Relaxed structures from a DFT study of interstitial H in a stack of amorphous HfO2 between Ti3AlC(001) electrodes

They can include metastable forms and reference structures, such as a clean host or a free molecule. Learned potentials proposed many of the starting structures, and made any amorphous part.

A periodic cell (Al24C16HHf63O126Ti56, net moment 0.8 μB), relaxed in r2SCAN:
286
Lattice="11.7866 0 0 0 11.7866 0 0.6227 -0.4848 26.7096" pbc="T T T"
Al 10.187 2.453 0.029
Ti 1.817 8.119 0.007
Al 7.432 11.083 0.015
Al 4.379 2.12 0.076
Al 1.638 10.852 0.071
Al 7.401 5.138 0.239
Al 4.548 7.992 0.169
Ti 0.056 6.661 1.809
Ti 8.948 9.591 1.768
Ti 8.929 0.803 1.933
Ti 0.051 3.699 1.923
Ti 2.975 3.668 1.858
Ti 8.974 6.705 1.943
Ti 5.939 0.711 1.959
C 1.532 2.186 1.992
C 4.48 5.123 2.036
C 10.366 5.183 1.955
Ti 2.967 6.542 1.99
C 7.466 8.107 1.965
Ti 0.097 9.588 1.988
Ti 6.001 9.579 1.997
C 4.477 11.006 1.995
C 10.386 11.061 1.995
Ti 2.987 0.673 2.069
C 7.406 2.215 2.061
Ti 8.877 3.717 2.126
C 1.548 8.079 2.08
Ti 0.074 0.723 2.218
Ti 5.91 3.634 2.153
Ti 5.98 6.613 2.207
Ti 3.071 9.489 2.211
Al 10.392 8.121 4.05
Ti 7.404 2.063 4.133
Al 4.476 2.164 4.112
Al 10.355 2.233 4.098
Ti 1.595 2.327 4.073
Ti 4.332 5.033 4.121
Al 1.458 5.067 4.096
Al 7.468 5.131 4.098
Ti 10.514 5.242 4.063
H 2.836 6.424 4.126
Ti 1.423 7.934 4.127
Al 4.561 8.116 4.105
Ti 7.547 8.261 4.051
Al 1.533 11.016 4.112
Ti 10.233 10.998 4.086
Ti 4.629 11.083 4.108
Al 7.441 11.059 4.092
Ti 5.97 6.606 5.971
Ti 8.932 6.655 6.049
Ti 3.053 9.522 6.036
Ti 3.008 0.714 6.127
Ti 11.788 0.789 6.056
C 1.53 2.195 6.11
Ti 5.951 3.646 6.145
Ti 8.952 3.637 6.139
C 10.384 5.168 6.135
C 7.424 8.097 6.119
Ti 11.827 9.554 6.118
C 7.417 2.197 6.211
C 4.496 5.121 6.215
C 1.551 8.088 6.199
C 4.473 11.018 6.208
C 10.37 11.067 6.163
Ti 5.932 0.724 6.329
Ti 3.075 3.587 6.347
Ti 11.88 3.709 6.315
Ti 2.991 6.55 6.256
Ti 5.994 9.601 6.255
Ti 8.86 9.618 6.3
Ti 8.864 0.717 6.356
Ti 11.874 6.616 6.394
Al 7.452 5.207 7.944
Al 1.488 11.074 7.946
Al 4.579 7.938 7.993
Al 1.68 5.1 8.111
Al 10.307 8.099 8.053
Al 4.425 2.019 8.216
Ti 1.514 2.068 8.164
Al 10.382 2.236 8.216
Ti 10.171 5.217 8.203
Ti 7.433 7.912 8.203
Ti 1.782 8.46 8.217
Al 7.334 11.103 8.243
Ti 7.401 2.429 8.288
Ti 4.848 5.043 8.311
Ti 4.21 10.929 8.325
Ti 10.413 10.939 8.274
O 4.085 1.115 9.922
O 1.634 5.294 9.928
Hf 11.927 6.908 9.945
O 6.715 11.197 9.957
O 1.277 2.257 10.091
O 10.541 2.626 10.06
O 10.657 5.31 10.106
Hf 3.384 6.567 10.215
O 7.412 8.089 10.244
O 4.188 10.079 10.156
O 10.212 10.786 10.242
O 7.317 2.41 10.283
O 4.73 4.958 10.61
O 1.866 8.058 10.594
Hf 6.552 6.148 10.784
Hf 9.337 8.964 10.773
O 1.352 -0.197 10.938
Hf 11.254 0.695 10.861
Hf 0.264 3.95 10.87
Hf 5.946 1.024 11.007
Hf 5.948 9.529 11.055
O 4.991 7.539 11.162
Hf 2.481 9.961 11.191
Hf 2.684 1.585 11.448
O 8.279 5.232 11.416
O 10.928 7.919 11.418
Hf 8.7 3.147 11.657
O 9.534 1.327 11.826
O 0.393 5.858 11.998
O 8.088 10.091 12.015
O 4.535 2.422 12.09
O 2.152 3.593 12.135
O 5.398 11.175 12.171
O 10.568 3.953 12.391
Hf 10.052 6.053 12.44
O 8.73 7.642 12.51
O 0.789 1.613 12.58
O 3.079 6.319 12.583
O 2.97 -0.056 12.741
O 7.14 1.07 12.661
Hf 4.117 4.31 12.67
O 10.986 11.396 12.688
O 3.667 9.199 12.757
O 1.116 9.533 12.838
O 6.18 8.688 12.918
Hf 8.96 -0.151 13.028
O 5.748 5.655 12.984
Hf 1.114 7.504 12.978
O 7.58 3.484 13.273
Hf 4.612 7.521 13.459
Hf 1.016 11.472 13.545
Hf 7.88 8.727 13.934
O 11.182 7.055 13.996
Hf 4.58 10.822 13.982
Hf 1.047 3.091 14.055
O 9.544 9.95 14.249
O 9.133 5.544 14.343
Hf 6.777 1.883 14.49
O 2.973 4.002 14.492
O 8.703 1.034 14.624
Hf 7.041 5.022 14.589
O 6.823 10.601 14.565
O 5.433 3.522 14.695
O 4.843 0.971 14.755
O 11.244 2.301 14.79
O 2.041 7.59 14.771
O 6.893 7.202 14.936
O 2.057 1.564 15.009
O 4.648 8.959 15.153
O 2.724 10.731 15.207
O 0.712 4.934 15.266
O 4.326 6.501 15.326
O 11.992 11.124 15.361
Hf 10.664 5.9 15.657
Hf 3.821 2.535 15.77
O 7.954 3.23 15.759
Hf 2.56 5.681 15.882
Hf 10.586 9.806 15.941
Hf 9.816 1.981 16.03
Hf 2.82 8.891 16.117
O 8.593 8.978 16.336
Hf 7.553 10.834 16.424
O 9.559 -0.276 16.544
O 6.792 0.92 16.469
O 10.246 4.006 16.599
O 6.618 5.258 16.64
O 11.121 7.841 16.631
Hf 5.786 7.51 16.676
Hf 1.67 0.082 16.814
O 3.479 4.322 16.992
O 9.184 6.276 17.035
O 6.16 9.656 17.241
O 2.007 7.093 17.347
O 1.367 9.82 17.29
O 11.52 1.056 17.367
O 2.252 2.063 17.43
Hf 8.403 4.437 17.403
O 4.926 2.381 17.592
O 3.657 -0.185 17.675
O 3.956 8.695 17.847
O 8.963 1.927 18.007
O 4.738 6.378 17.965
Hf 9.105 8.001 18.123
O 10.441 9.765 18.134
O 7.125 7.4 18.279
Hf 6.9 1.5 18.365
Hf 5.027 4.411 18.403
Hf 0.47 8.349 18.398
O 7.867 11.426 18.499
Hf 9.907 0.027 18.593
Hf 0.563 2.437 18.712
O 6.995 3.536 18.698
Hf 4.936 10.333 18.718
O 1.643 0.305 19.138
Hf 3.522 1.468 19.051
O 11.806 4.302 19.088
O 8.945 4.969 19.305
Hf 3.326 7.12 19.275
O 10.715 7.251 19.38
O 5.438 0.502 19.493
O 10.871 1.565 19.822
O 3.527 5.189 19.789
O 1.471 7.435 19.894
O 2.045 2.747 20.002
O 8.5 8.568 19.994
O 4.798 2.987 20.097
O 6.084 5.355 20.122
O 0.47 9.695 20.06
Hf 10.67 5.337 20.236
O 6.201 9.586 20.187
Hf 6.739 7.389 20.295
O 3.574 9.98 20.274
O 9.374 -0.364 20.647
O 7.654 1.927 20.74
Hf 7.652 4.093 20.672
O 4.69 7.622 20.693
Hf 1.851 10.984 20.934
O 3.451 0.882 21.119
Hf 9.626 1.54 21.336
O 9.67 3.688 21.432
O 8.073 6.127 21.424
Hf 8.028 10.02 21.357
Hf 4.525 4.793 21.547
Hf 11.624 8.345 21.491
Hf 5.365 1.526 21.58
O 0.834 0.746 21.811
O 11.309 6.229 21.91
Hf 4.825 9.464 21.931
Hf 1.913 2.449 21.98
O 6.181 11.32 22.068
O 6.27 3.498 22.212
O 6.868 8.405 22.265
O 9.824 8.88 22.264
O 3.731 3.145 22.5
O 0.578 3.841 22.598
O 3.055 5.65 22.627
O 1.369 7.711 22.561
O 0.645 10.106 22.602
O 5.669 6.042 22.837
O 3.196 10.56 22.76
O 10.513 1.667 23.093
Hf 7.52 6.618 23.297
O 8.357 10.697 23.281
Hf 1.12 5.823 23.404
O 4.022 8.264 23.359
Hf 10.411 3.816 23.559
O 5.124 1.343 23.653
O 8.415 4.641 23.657
Hf 12.083 0.219 23.772
O 2.169 1.526 23.892
Hf 2.065 9.016 23.925
Hf 6.882 -0.082 24.178
Hf 6.846 3.525 24.28
Hf 4.158 6.444 24.29
Hf 9.683 9.27 24.283
Hf 3.654 -0.031 24.589
O 7.712 1.762 24.595
O 11.292 5.313 24.583
O 5.303 10.529 24.573
Hf 3.556 2.984 24.713
O 4.987 4.442 24.652
O 8.443 7.691 24.684
O 11.391 8.266 24.739
O 10.689 10.935 24.682
O 2.196 7.084 24.806
O 2.231 4.522 24.851
O 1.73 10.891 24.908
O 10.333 3.088 25.363
O 11.954 1.031 25.678
Ti 10.917 4.69 26.54
Al 11.231 7.782 26.516
Ti 7.901 7.48 26.59
Ti 5.142 10.28 26.607
Ti 1.827 1.515 26.662
Ti 7.943 1.812 26.691
Al 2.091 4.605 26.691
Ti 5.387 4.715 26.676
Ti 11.128 10.995 26.653

A periodic cell (Al24C16HHf63O126Ti56, net moment 0.6 μB), relaxed in r2SCAN:
286
Lattice="11.7866 0 0 0 11.7866 0 0.6227 -0.4848 26.7096" pbc="T T T"
Al 10.196 2.454 0.031
Ti 1.812 8.123 0.006
Al 7.433 11.081 0.008
Al 4.385 2.133 0.075
Al 1.638 10.852 0.07
Al 7.402 5.139 0.24
Al 4.539 7.981 0.174
Ti 0.058 6.66 1.813
Ti 8.946 9.595 1.767
Ti 5.942 0.712 1.945
Ti 8.934 0.807 1.924
Ti 0.056 3.7 1.933
Ti 2.978 3.669 1.868
Ti 8.976 6.708 1.94
C 1.537 2.185 1.993
C 4.481 5.122 2.037
C 10.368 5.185 1.958
Ti 2.961 6.536 2.021
C 7.465 8.104 1.964
Ti 0.095 9.589 1.986
Ti 5.998 9.571 1.982
C 4.479 11.002 1.994
C 10.387 11.063 1.994
Ti 2.994 0.672 2.066
C 7.41 2.215 2.06
Ti 8.879 3.718 2.127
C 1.545 8.081 2.079
Ti 0.077 0.722 2.214
Ti 5.916 3.631 2.152
Ti 5.98 6.61 2.209
Ti 3.069 9.489 2.211
Al 10.399 8.117 4.05
Ti 7.558 8.258 4.049
Ti 7.397 2.072 4.133
Al 4.472 2.167 4.111
Al 10.358 2.236 4.097
Ti 1.591 2.333 4.073
Ti 4.33 5.032 4.12
Al 1.515 5.121 4.1
Al 7.469 5.131 4.098
Ti 10.52 5.239 4.064
Ti 1.435 7.924 4.126
Al 4.447 8.008 4.103
H 6.126 9.717 4.102
Al 1.534 11.018 4.111
Ti 10.242 10.993 4.085
Ti 4.623 11.095 4.108
Al 7.5 11.117 4.088
Ti 5.966 6.606 5.968
Ti 8.926 6.662 6.048
Ti 3.051 9.52 6.035
Ti 3.011 0.713 6.129
Ti 11.788 0.792 6.058
C 1.532 2.196 6.11
Ti 5.954 3.645 6.146
Ti 8.952 3.639 6.139
C 10.383 5.173 6.135
C 7.418 8.101 6.117
Ti 11.826 9.561 6.118
C 7.419 2.199 6.211
C 4.494 5.12 6.213
Ti 2.98 6.544 6.213
C 1.546 8.092 6.199
C 4.472 11.015 6.209
C 10.369 11.07 6.163
Ti 5.932 0.725 6.333
Ti 3.077 3.587 6.342
Ti 11.883 3.713 6.305
Ti 5.986 9.597 6.28
Ti 8.86 9.621 6.309
Ti 8.868 0.723 6.365
Ti 11.874 6.618 6.389
Al 7.449 5.209 7.942
Al 1.488 11.076 7.947
Al 4.562 7.924 7.989
Al 1.683 5.107 8.105
Al 10.305 8.1 8.053
Al 4.425 2.018 8.218
Ti 1.516 2.071 8.162
Al 10.386 2.244 8.216
Ti 10.167 5.224 8.201
Ti 7.422 7.913 8.201
Ti 1.777 8.462 8.216
Al 7.332 11.106 8.247
Ti 7.403 2.431 8.288
Ti 4.846 5.048 8.309
Ti 4.213 10.925 8.325
Ti 10.412 10.94 8.275
O 4.086 1.116 9.924
O 1.634 5.296 9.925
Hf 11.927 6.91 9.945
O 6.715 11.196 9.961
O 1.279 2.26 10.089
O 10.543 2.627 10.062
O 10.659 5.31 10.103
Hf 3.383 6.566 10.223
O 7.408 8.092 10.241
O 4.187 10.075 10.155
O 10.208 10.788 10.243
O 7.317 2.411 10.285
O 4.731 4.959 10.614
O 1.865 8.057 10.603
Hf 6.551 6.148 10.783
Hf 9.334 8.965 10.771
O 1.352 -0.196 10.937
Hf 11.254 0.696 10.862
Hf 0.267 3.952 10.868
Hf 5.946 1.025 11.008
Hf 5.946 9.53 11.058
O 4.993 7.539 11.165
Hf 2.48 9.962 11.194
Hf 2.685 1.586 11.447
O 8.28 5.234 11.415
O 10.923 7.92 11.416
Hf 8.704 3.15 11.654
O 9.533 1.328 11.826
O 0.394 5.861 11.997
O 8.088 10.091 12.016
O 4.536 2.421 12.092
O 2.154 3.594 12.136
O 5.394 11.175 12.171
O 10.572 3.956 12.391
Hf 10.053 6.056 12.438
O 8.727 7.642 12.509
O 0.788 1.614 12.578
O 3.081 6.318 12.587
O 2.968 -0.057 12.74
O 7.138 1.066 12.663
Hf 4.121 4.307 12.675
O 10.986 11.399 12.688
O 3.666 9.197 12.759
O 1.115 9.536 12.84
O 6.179 8.692 12.921
Hf 8.96 -0.15 13.027
O 5.751 5.656 12.984
Hf 1.116 7.506 12.978
O 7.582 3.482 13.27
Hf 4.614 7.52 13.46
Hf 1.015 11.475 13.546
Hf 7.88 8.728 13.934
O 11.182 7.056 13.995
Hf 4.579 10.822 13.983
Hf 1.046 3.092 14.053
O 9.545 9.951 14.248
O 9.133 5.545 14.342
Hf 6.777 1.883 14.489
O 2.971 4.001 14.493
O 8.703 1.034 14.624
Hf 7.043 5.022 14.587
O 6.823 10.601 14.566
O 5.431 3.523 14.689
O 4.842 0.972 14.756
O 11.244 2.3 14.789
O 2.039 7.59 14.773
O 6.892 7.203 14.935
O 2.056 1.563 15.008
O 4.648 8.959 15.154
O 2.725 10.731 15.208
O 0.711 4.934 15.265
O 4.325 6.501 15.327
O 11.993 11.123 15.362
Hf 10.664 5.901 15.656
Hf 3.819 2.534 15.77
O 7.953 3.231 15.758
Hf 2.56 5.681 15.883
Hf 10.586 9.805 15.941
Hf 9.817 1.981 16.03
Hf 2.82 8.891 16.118
O 8.593 8.977 16.335
Hf 7.554 10.834 16.425
O 9.56 -0.277 16.544
O 6.793 0.921 16.469
O 10.246 4.006 16.597
O 6.619 5.258 16.638
O 11.122 7.841 16.631
Hf 5.786 7.51 16.677
Hf 1.67 0.081 16.816
O 3.479 4.322 16.992
O 9.184 6.276 17.034
O 6.161 9.656 17.24
O 2.008 7.092 17.349
O 1.368 9.82 17.292
O 11.521 1.056 17.368
O 2.253 2.062 17.429
Hf 8.404 4.436 17.403
O 4.926 2.381 17.591
O 3.657 -0.185 17.676
O 3.957 8.694 17.847
O 8.963 1.927 18.007
O 4.739 6.377 17.965
Hf 9.106 8 18.122
O 10.441 9.765 18.134
O 7.126 7.4 18.279
Hf 6.9 1.5 18.364
Hf 5.027 4.41 18.403
Hf 0.47 8.349 18.4
O 7.868 11.426 18.499
Hf 9.907 0.028 18.592
Hf 0.564 2.437 18.713
O 6.995 3.536 18.698
Hf 4.937 10.333 18.718
O 1.643 0.305 19.137
Hf 3.523 1.468 19.051
O 11.806 4.302 19.09
O 8.945 4.968 19.304
Hf 3.326 7.119 19.274
O 10.716 7.249 19.378
O 5.439 0.502 19.492
O 10.871 1.566 19.823
O 3.528 5.188 19.789
O 1.472 7.436 19.895
O 2.046 2.747 20.002
O 8.502 8.567 19.993
O 4.799 2.986 20.097
O 6.085 5.354 20.121
O 0.469 9.696 20.061
Hf 10.67 5.337 20.237
O 6.202 9.585 20.185
Hf 6.74 7.388 20.295
O 3.574 9.98 20.274
O 9.375 -0.365 20.645
O 7.653 1.925 20.74
Hf 7.652 4.092 20.672
O 4.691 7.622 20.691
Hf 1.852 10.985 20.934
O 3.452 0.882 21.118
Hf 9.627 1.539 21.337
O 9.669 3.687 21.433
O 8.073 6.125 21.424
Hf 8.03 10.018 21.355
Hf 4.525 4.794 21.548
Hf 11.622 8.347 21.494
Hf 5.366 1.525 21.58
O 0.835 0.747 21.81
O 11.308 6.23 21.911
Hf 4.827 9.463 21.93
Hf 1.914 2.45 21.98
O 6.178 11.317 22.069
O 6.271 3.499 22.211
O 6.869 8.405 22.264
O 9.822 8.882 22.265
O 3.733 3.145 22.499
O 0.578 3.841 22.601
O 3.051 5.649 22.625
O 1.366 7.712 22.564
O 0.649 10.107 22.602
O 5.667 6.044 22.835
O 3.201 10.562 22.759
O 10.514 1.666 23.093
Hf 7.518 6.615 23.297
O 8.362 10.704 23.275
Hf 1.118 5.824 23.405
O 4.024 8.263 23.359
Hf 10.41 3.814 23.561
O 5.129 1.345 23.655
O 8.411 4.639 23.66
Hf 12.086 0.218 23.771
O 2.174 1.526 23.888
Hf 2.073 9.018 23.922
Hf 6.886 -0.085 24.178
Hf 6.844 3.517 24.281
Hf 4.155 6.439 24.293
Hf 9.676 9.272 24.286
Hf 3.658 -0.028 24.59
O 7.718 1.758 24.593
O 4.989 4.445 24.648
O 11.292 5.31 24.585
O 5.303 10.531 24.579
Hf 3.557 2.987 24.712
O 8.434 7.691 24.685
O 11.377 8.259 24.742
O 10.695 10.932 24.681
O 2.194 7.088 24.806
O 2.236 4.527 24.853
O 1.737 10.893 24.905
O 10.33 3.087 25.366
O 11.96 1.033 25.676
Ti 10.92 4.688 26.542
Al 11.223 7.778 26.518
Ti 7.895 7.487 26.593
Ti 5.142 10.27 26.611
Ti 1.831 1.518 26.663
Ti 7.953 1.811 26.688
Al 2.096 4.605 26.697
Ti 5.389 4.705 26.676
Ti 11.13 10.996 26.652

A periodic cell (Al24C16HHf63O126Ti56, net moment 0.8 μB), relaxed in r2SCAN:
286
Lattice="11.7866 0 0 0 11.7866 0 0.6227 -0.4848 26.7096" pbc="T T T"
Al 10.183 2.456 0.032
Ti 1.806 8.133 -0.001
Al 7.432 11.07 0.009
Al 4.405 2.149 0.067
Al 1.631 10.859 0.066
Al 7.407 5.131 0.24
Al 4.539 7.989 0.158
Ti 2.968 3.7 1.814
Ti 0.053 6.663 1.81
Ti 8.942 9.599 1.777
Ti 5.949 0.695 1.944
Ti 8.926 0.807 1.934
Ti 0.058 3.704 1.923
Ti 8.976 6.705 1.947
Ti 2.99 0.668 2.04
C 1.549 2.198 1.99
C 4.488 5.215 1.957
C 10.366 5.182 1.958
Ti 2.946 6.555 2.02
C 7.471 8.106 1.967
Ti 0.088 9.596 1.987
Ti 5.989 9.556 1.999
C 4.481 10.997 1.994
C 10.383 11.071 1.995
C 7.403 2.22 2.063
Ti 8.868 3.72 2.132
C 1.536 8.091 2.074
Ti 0.081 0.73 2.211
Ti 5.871 3.611 2.175
Ti 5.998 6.603 2.208
Ti 3.063 9.494 2.201
H 4.269 3.42 3.142
Ti 7.416 2.043 4.138
Al 10.363 2.233 4.096
Ti 1.591 2.343 4.071
Ti 4.313 4.996 4.094
Al 1.516 5.125 4.09
Al 7.467 5.123 4.098
Ti 10.524 5.229 4.063
Ti 1.438 7.93 4.123
Al 4.503 8.058 4.098
Al 10.394 8.118 4.052
Ti 7.537 8.257 4.054
Al 1.536 11.015 4.11
Al 7.44 11.045 4.094
Ti 10.233 11.001 4.086
Ti 4.625 11.051 4.109
Al 4.524 2.049 4.209
Ti 5.968 6.592 5.964
Ti 8.932 6.647 6.046
Ti 3.051 9.511 6.04
Ti 3.011 0.701 6.134
Ti 11.791 0.785 6.058
C 1.533 2.188 6.109
Ti 8.956 3.627 6.138
C 10.388 5.163 6.132
C 7.423 8.084 6.12
Ti 11.828 9.555 6.116
C 7.423 2.184 6.216
Ti 5.958 3.634 6.156
C 4.497 5.115 6.194
Ti 2.987 6.54 6.192
C 1.549 8.084 6.196
C 4.476 10.998 6.213
C 10.37 11.062 6.163
Ti 5.948 0.694 6.341
Ti 3.076 3.581 6.348
Ti 11.888 3.707 6.305
Ti 5.987 9.578 6.257
Ti 8.856 9.613 6.301
Ti 8.871 0.711 6.363
Ti 11.879 6.61 6.385
Al 7.453 5.198 7.943
Al 4.567 7.915 7.987
Al 10.309 8.092 8.049
Al 1.488 11.066 7.952
Al 1.689 5.107 8.102
Al 4.431 2.003 8.217
Ti 1.519 2.064 8.162
Al 10.39 2.235 8.214
Ti 10.173 5.212 8.2
Ti 7.433 7.901 8.203
Ti 1.782 8.451 8.216
Al 7.339 11.085 8.249
Ti 7.41 2.42 8.29
Ti 4.846 5.041 8.299
Ti 4.216 10.909 8.327
Ti 10.415 10.929 8.275
O 4.09 1.112 9.924
O 1.637 5.29 9.924
Hf 11.93 6.902 9.944
O 6.721 11.185 9.962
O 1.285 2.255 10.088
O 10.549 2.619 10.059
O 10.662 5.303 10.101
Hf 3.387 6.557 10.224
O 7.412 8.082 10.243
O 4.191 10.071 10.16
O 10.213 10.78 10.243
O 7.32 2.405 10.285
O 4.735 4.952 10.615
O 1.868 8.048 10.605
Hf 6.553 6.139 10.785
Hf 9.337 8.958 10.772
Hf 11.257 0.689 10.861
Hf 0.27 3.945 10.867
O 1.356 11.586 10.937
Hf 5.95 1.016 11.006
Hf 5.95 9.522 11.059
O 4.995 7.533 11.162
Hf 2.481 9.955 11.191
Hf 2.688 1.581 11.449
O 8.284 5.227 11.414
O 10.927 7.913 11.415
Hf 8.704 3.142 11.658
O 9.536 1.322 11.824
O 0.396 5.853 11.996
O 8.092 10.085 12.018
O 4.541 2.415 12.093
O 2.159 3.588 12.136
O 5.401 11.169 12.173
O 10.573 3.948 12.389
Hf 10.055 6.048 12.439
O 8.732 7.636 12.511
O 0.791 1.609 12.578
O 3.084 6.311 12.585
O 2.973 -0.061 12.741
O 7.142 1.064 12.661
Hf 4.127 4.3 12.679
O 10.989 11.393 12.687
O 3.669 9.194 12.758
O 1.118 9.53 12.839
O 6.182 8.683 12.921
Hf 8.963 -0.155 13.028
O 5.755 5.653 12.983
Hf 1.118 7.5 12.975
O 7.582 3.481 13.271
Hf 4.613 7.515 13.459
Hf 1.019 11.469 13.545
Hf 7.884 8.723 13.935
O 11.185 7.05 13.994
Hf 4.581 10.818 13.982
Hf 1.047 3.089 14.053
O 9.547 9.948 14.249
O 9.136 5.54 14.342
Hf 6.778 1.88 14.487
O 2.971 3.997 14.493
O 8.705 1.032 14.622
Hf 7.044 5.02 14.591
O 6.824 10.597 14.565
O 5.43 3.521 14.685
O 4.843 0.968 14.754
O 11.244 2.3 14.788
O 2.045 7.586 14.769
O 6.898 7.198 14.94
O 2.056 1.56 15.009
O 4.648 8.954 15.155
O 2.724 10.729 15.206
O 0.714 4.931 15.266
O 4.331 6.491 15.32
O 11.992 11.125 15.36
Hf 10.666 5.899 15.657
Hf 3.819 2.531 15.77
O 7.953 3.23 15.757
Hf 2.563 5.68 15.882
Hf 10.587 9.805 15.942
Hf 9.818 1.979 16.029
Hf 2.817 8.891 16.117
O 8.593 8.977 16.336
Hf 7.554 10.832 16.424
O 9.56 -0.277 16.544
O 6.794 0.919 16.466
O 10.247 4.004 16.599
O 6.616 5.251 16.643
O 11.121 7.84 16.63
Hf 5.785 7.511 16.675
Hf 1.669 0.083 16.814
O 3.481 4.319 16.989
O 9.182 6.274 17.031
O 6.159 9.657 17.239
O 2.006 7.093 17.345
O 1.363 9.822 17.288
O 11.52 1.057 17.367
O 2.252 2.066 17.429
Hf 8.405 4.433 17.404
O 4.929 2.381 17.588
O 3.656 -0.182 17.673
O 3.952 8.699 17.846
O 8.963 1.929 18.006
O 4.732 6.379 17.956
Hf 9.103 7.997 18.121
O 10.439 9.764 18.134
O 7.122 7.401 18.279
Hf 6.899 1.5 18.361
Hf 5.03 4.413 18.397
Hf 0.468 8.351 18.399
O 7.867 11.427 18.497
Hf 9.906 0.028 18.592
Hf 0.562 2.439 18.713
O 6.996 3.534 18.7
Hf 4.935 10.336 18.716
O 1.642 0.309 19.137
Hf 3.521 1.473 19.051
O 11.804 4.304 19.088
O 8.943 4.975 19.304
Hf 3.324 7.121 19.27
O 10.715 7.251 19.376
O 5.438 0.505 19.491
O 10.869 1.567 19.822
O 3.526 5.191 19.782
O 1.471 7.439 19.893
O 2.041 2.75 20.004
O 8.501 8.565 19.994
O 4.793 2.989 20.09
O 6.082 5.358 20.115
O 0.468 9.7 20.059
Hf 10.669 5.338 20.237
O 6.203 9.592 20.185
Hf 6.737 7.39 20.299
O 3.573 9.99 20.273
O 9.374 -0.363 20.644
O 7.651 1.927 20.744
Hf 7.649 4.097 20.672
O 4.688 7.631 20.682
Hf 1.851 10.992 20.934
O 3.451 0.888 21.118
Hf 9.623 1.541 21.336
O 9.667 3.69 21.43
O 8.069 6.124 21.427
Hf 8.03 10.017 21.355
Hf 4.517 4.798 21.543
Hf 11.62 8.353 21.491
Hf 5.364 1.531 21.576
O 0.833 0.753 21.812
O 11.305 6.237 21.908
Hf 4.826 9.475 21.925
Hf 1.908 2.458 21.983
O 6.171 11.32 22.073
O 6.261 3.505 22.199
O 6.87 8.407 22.263
O 9.821 8.888 22.263
O 3.727 3.15 22.497
O 0.568 3.847 22.597
O 3.043 5.658 22.616
O 1.36 7.72 22.565
O 0.648 10.114 22.601
O 5.655 6.059 22.815
O 3.2 10.575 22.759
O 10.51 1.669 23.092
Hf 7.508 6.605 23.301
O 8.36 10.705 23.274
Hf 1.111 5.831 23.403
O 4.019 8.275 23.351
Hf 10.4 3.817 23.561
O 5.147 1.371 23.658
O 8.393 4.624 23.658
Hf 12.079 0.221 23.771
O 2.168 1.536 23.895
Hf 2.076 9.028 23.916
Hf 6.888 -0.085 24.179
Hf 6.828 3.479 24.267
Hf 4.154 6.45 24.283
Hf 9.67 9.269 24.287
Hf 3.652 -0.014 24.595
O 7.739 1.745 24.601
O 4.982 4.46 24.62
O 11.281 5.315 24.581
O 5.295 10.544 24.58
Hf 3.557 2.998 24.716
O 8.44 7.676 24.683
O 11.367 8.258 24.746
O 10.691 10.929 24.68
O 2.225 4.535 24.843
O 2.194 7.096 24.801
O 1.734 10.9 24.904
O 10.331 3.091 25.366
O 11.947 1.033 25.676
Ti 10.911 4.69 26.538
Al 11.215 7.779 26.52
Ti 5.407 4.681 26.64
Ti 7.893 7.479 26.59
Ti 5.142 10.272 26.604
Ti 1.819 1.527 26.658
Ti 7.94 1.821 26.699
Al 2.073 4.624 26.68
Ti 11.122 11 26.651
